Relaxed crystal structures

GeCl (R-3m), relaxed in HSE06:
{"group": "R-3m", "cell": {"a": 4.124, "c": 25.247}, "sites": [["Ge", "6c", 0, 0, 0.1804], ["Cl", "6c", 0, 0, 0.2659]]}

Sr2Ge (Fm-3m), relaxed in HSE06:
{"group": "Fm-3m", "cell": {"a": 7.665}, "sites": [["Sr", "8c", 0.25, 0.25, 0.25], ["Ge", "4a", 0, 0, 0]]}
